Relaxed structures from a DFT study of these cases:
- Co (P63/mmc)
- pseudomorphic Co on Au(111)

They can include metastable forms and reference structures, such as a clean host or a free molecule. Learned potentials proposed many of the starting structures, and made any amorphous part.

Whole layers (Au8Co, net moment 2 μB), relaxed in r2SCAN+rVV10 with the first 2 atoms held:
9
Lattice="2.8996 0 0 1.4498 2.5112 0 0 0 38.6" pbc="T T F"
Au 1.45 0.837 2
Au 2.9 1.674 4.367
Au 2.9 0.003 6.732
Au 1.45 0.844 9.104
Au 2.9 1.684 11.477
Au 2.9 0.012 13.852
Au 1.45 0.855 16.222
Au 2.9 1.704 18.608
Co 2.9 0.06 20.66

Whole layers (Au8Co, net moment 2 μB), relaxed in r2SCAN+rVV10 with the first 2 atoms held:
9
Lattice="2.8996 0 0 1.4498 2.5112 0 0 0 38.6" pbc="T T F"
Au 1.45 0.837 2
Au 2.9 1.674 4.367
Au 1.451 2.51 6.731
Au 1.453 0.835 9.102
Au 2.904 1.671 11.475
Au 1.455 2.507 13.848
Au 1.459 0.837 16.218
Au 2.929 1.694 18.606
Co 0.09 0.077 20.667

Whole layers (Au8Co, net moment 2 μB), relaxed in r2SCAN+rVV10 with the first 2 atoms held:
9
Lattice="2.8996 0 0 1.4498 2.5112 0 0 0 38.6" pbc="T T F"
Au 1.45 0.837 2
Au 2.9 1.674 4.367
Au 2.895 0.001 6.73
Au 1.441 0.839 9.101
Au 2.886 1.677 11.473
Au 2.881 0.004 13.846
Au 1.425 0.846 16.218
Au 2.859 1.69 18.624
Co 1.379 0.941 20.698

Whole layers (Au8Co, net moment 1.8 μB), relaxed in PBEsol with the first 2 atoms held:
9
Lattice="2.8872 0 0 1.4436 2.5004 0 0 0 38.4352" pbc="T T F"
Au 1.444 0.834 1.992
Au 2.887 1.667 4.349
Au 0.001 0 6.699
Au 1.445 0.834 9.06
Au 2.89 1.668 11.421
Au 0.004 0.002 13.784
Au 1.449 0.836 16.146
Au 2.894 1.67 18.519
Co 0.007 0.003 20.527

Whole layers (Au8Co, net moment 1.9 μB), relaxed in rev-vdW-DF2 with the first 2 atoms held:
9
Lattice="2.9225 0 0 1.4612 2.5309 0 0 0 38.9042" pbc="T T F"
Au 1.461 0.844 2.016
Au 2.922 1.687 4.402
Au 0.001 0 6.781
Au 1.464 0.844 9.169
Au 2.928 1.688 11.559
Au 0.008 0.003 13.951
Au 1.473 0.849 16.342
Au 2.937 1.696 18.746
Co 0.014 0.008 20.777

Whole layers (Au8Co, net moment 1.9 μB), relaxed in RPBE with the first 2 atoms held:
9
Lattice="2.9686 0 0 1.4843 2.5709 0 0 0 39.5179" pbc="T T F"
Au 1.484 0.857 2.048
Au 2.969 1.714 4.471
Au 1.485 2.57 6.889
Au 1.485 0.856 9.316
Au 2.971 1.713 11.745
Au 0.004 0 14.177
Au 1.493 0.862 16.607
Au 2.993 1.731 19.053
Co 0.056 0.039 21.126

Whole layers (Au8Co2, net moment 4.2 μB), relaxed in r2SCAN+rVV10 with the first 2 atoms held:
10
Lattice="2.8996 0 0 1.4498 2.5112 0 0 0 38.6" pbc="T T F"
Au 1.45 0.837 2
Au 2.9 1.674 4.367
Au 4.346 2.51 6.729
Au 1.442 0.835 9.104
Au 2.888 1.671 11.479
Au 4.334 2.507 13.855
Au 1.431 0.832 16.235
Au 2.879 1.668 18.622
Co 4.329 2.505 20.724
Co 1.429 0.83 22.276

Whole layers (Au8Co2, net moment 4.1 μB), relaxed in r2SCAN+rVV10 with the first 2 atoms held:
10
Lattice="2.8996 0 0 1.4498 2.5112 0 0 0 38.6" pbc="T T F"
Au 1.45 0.837 2
Au 2.9 1.674 4.367
Au 2.899 0 6.729
Au 1.449 0.837 9.105
Au 2.899 1.674 11.479
Au 2.899 0 13.855
Au 1.448 0.837 16.235
Au 2.897 1.675 18.627
Co 2.897 0 20.742
Co 2.897 1.675 22.313

Whole layers (Au8Co2, net moment 3.9 μB), relaxed in PBEsol with the first 2 atoms held:
10
Lattice="2.8872 0 0 1.4436 2.5004 0 0 0 38.4352" pbc="T T F"
Au 1.444 0.834 1.992
Au 2.887 1.667 4.349
Au 0.001 0 6.698
Au 1.446 0.834 9.061
Au 2.891 1.668 11.421
Au 0.005 0.002 13.786
Au 1.449 0.835 16.149
Au 2.893 1.669 18.525
Co 0.005 0.002 20.631
Co 1.449 0.835 22.199

Whole layers (Au8Co2, net moment 3.9 μB), relaxed in rev-vdW-DF2 with the first 2 atoms held:
10
Lattice="2.9225 0 0 1.4612 2.5309 0 0 0 38.9042" pbc="T T F"
Au 1.461 0.844 2.016
Au 2.922 1.687 4.402
Au 2.922 0 6.781
Au 1.459 0.843 9.175
Au 2.919 1.686 11.567
Au 4.379 2.53 13.962
Au 1.456 0.842 16.356
Au 2.917 1.685 18.764
Co 4.377 2.529 20.885
Co 1.455 0.841 22.446

Whole layers (Au8Co2, net moment 4 μB), relaxed in RPBE with the first 2 atoms held:
10
Lattice="2.9686 0 0 1.4843 2.5709 0 0 0 39.5179" pbc="T T F"
Au 1.484 0.857 2.048
Au 2.969 1.714 4.471
Au 2.968 0 6.888
Au 1.483 0.857 9.321
Au 2.966 1.713 11.752
Au 4.449 2.57 14.186
Au 1.48 0.856 16.62
Au 2.964 1.713 19.071
Co 4.448 2.57 21.227
Co 1.48 0.856 22.802

Whole layers (Au8Co3, net moment 6 μB), relaxed in r2SCAN+rVV10 with the first 2 atoms held:
11
Lattice="2.8996 0 0 1.4498 2.5112 0 0 0 38.6" pbc="T T F"
Au 1.45 0.837 2
Au 2.9 1.674 4.367
Au 1.449 2.51 6.73
Au 1.448 0.835 9.101
Au 2.897 1.67 11.473
Au 4.345 2.506 13.847
Au 1.443 0.83 16.222
Au 2.886 1.662 18.615
Co 4.296 2.477 20.718
Co 1.425 0.819 22.458
Co 2.867 1.651 24.094

Whole layers (Au8Co3, net moment 6 μB), relaxed in r2SCAN+rVV10 with the first 2 atoms held:
11
Lattice="2.8996 0 0 1.4498 2.5112 0 0 0 38.6" pbc="T T F"
Au 1.45 0.837 2
Au 2.9 1.674 4.367
Au 1.45 2.509 6.73
Au 1.45 0.833 9.101
Au 2.9 1.667 11.473
Au 1.45 2.502 13.846
Au 1.45 0.828 16.222
Au 2.9 1.667 18.615
Co 2.899 0.019 20.72
Co 1.45 0.882 22.433
Co 2.9 0.027 24.092

Whole layers (Au8Co3, net moment 5.6 μB), relaxed in PBEsol with the first 2 atoms held:
11
Lattice="2.8872 0 0 1.4436 2.5004 0 0 0 38.4352" pbc="T T F"
Au 1.444 0.834 1.992
Au 2.887 1.667 4.349
Au 2.887 0.003 6.699
Au 1.444 0.839 9.061
Au 2.887 1.676 11.423
Au 2.887 0.012 13.786
Au 1.444 0.848 16.15
Au 2.887 1.683 18.523
Co 2.887 0.015 20.612
Co 1.444 0.848 22.302
Co 2.887 0.014 23.935

Whole layers (Au8Co3, net moment 5.6 μB), relaxed in rev-vdW-DF2 with the first 2 atoms held:
11
Lattice="2.9225 0 0 1.4612 2.5309 0 0 0 38.9042" pbc="T T F"
Au 1.461 0.844 2.016
Au 2.922 1.687 4.402
Au 0 0 6.782
Au 1.461 0.844 9.174
Au 2.922 1.688 11.567
Au 2.922 0.002 13.96
Au 1.461 0.845 16.354
Au 2.922 1.688 18.759
Co 2.922 0.001 20.867
Co 1.461 0.845 22.555
Co 2.922 0.001 24.194

Whole layers (Au8Co3, net moment 5.8 μB), relaxed in RPBE with the first 2 atoms held:
11
Lattice="2.9686 0 0 1.4843 2.5709 0 0 0 39.5179" pbc="T T F"
Au 1.484 0.857 2.048
Au 2.969 1.714 4.471
Au 2.969 0.004 6.889
Au 1.484 0.866 9.318
Au 2.969 1.727 11.748
Au 2.969 0.017 14.18
Au 1.484 0.877 16.613
Au 2.969 1.735 19.062
Co 2.969 0.022 21.212
Co 1.485 0.879 22.929
Co 2.969 0.022 24.598

Whole layers (Au8Co, net moment 2 μB), relaxed in r2SCAN+rVV10 with the first 2 atoms held:
9
Lattice="2.8996 0 0 1.4498 2.5112 0 0 0 38.6" pbc="T T F"
Au 1.45 0.837 2
Au 2.9 1.674 4.367
Au 2.899 0 6.732
Au 1.448 0.836 9.104
Au 2.897 1.673 11.477
Au 4.346 2.51 13.856
Au 1.446 0.836 16.252
Co 2.897 1.673 18.333
Au 4.346 2.51 20.404

Whole layers (Au8Co, net moment 2 μB), relaxed in r2SCAN+rVV10 with the first 2 atoms held:
9
Lattice="2.8996 0 0 1.4498 2.5112 0 0 0 38.6" pbc="T T F"
Au 1.45 0.837 2
Au 2.9 1.674 4.367
Au 1.448 2.508 6.731
Au 1.447 0.831 9.102
Au 2.894 1.664 11.474
Au 1.443 2.498 13.854
Au 1.442 0.822 16.253
Co 2.892 1.658 18.343
Au 1.442 0.821 20.423

Whole layers (Au8Co, net moment 1.8 μB), relaxed in PBEsol with the first 2 atoms held:
9
Lattice="2.8872 0 0 1.4436 2.5004 0 0 0 38.4352" pbc="T T F"
Au 1.444 0.834 1.992
Au 2.887 1.667 4.349
Au 4.33 2.5 6.699
Au 1.442 0.833 9.06
Au 2.885 1.666 11.421
Au 4.328 2.499 13.788
Au 1.44 0.832 16.159
Co 2.883 1.665 18.187
Au 4.327 2.499 20.223

Whole layers (Au8Co, net moment 1.8 μB), relaxed in rev-vdW-DF2 with the first 2 atoms held:
9
Lattice="2.9225 0 0 1.4612 2.5309 0 0 0 38.9042" pbc="T T F"
Au 1.461 0.844 2.016
Au 2.922 1.687 4.402
Au 2.922 0 6.782
Au 1.46 0.843 9.171
Au 2.921 1.687 11.562
Au 4.382 2.53 13.959
Au 1.459 0.843 16.361
Co 2.921 1.687 18.404
Au 4.382 2.53 20.457

Whole layers (Au8Co, net moment 1.9 μB), relaxed in RPBE with the first 2 atoms held:
9
Lattice="2.9686 0 0 1.4843 2.5709 0 0 0 39.5179" pbc="T T F"
Au 1.484 0.857 2.048
Au 2.969 1.714 4.471
Au 0 0 6.889
Au 1.484 0.857 9.315
Au 2.969 1.714 11.742
Au 0.001 0 14.181
Au 1.485 0.857 16.63
Co 2.97 1.714 18.716
Au 0.002 0 20.807
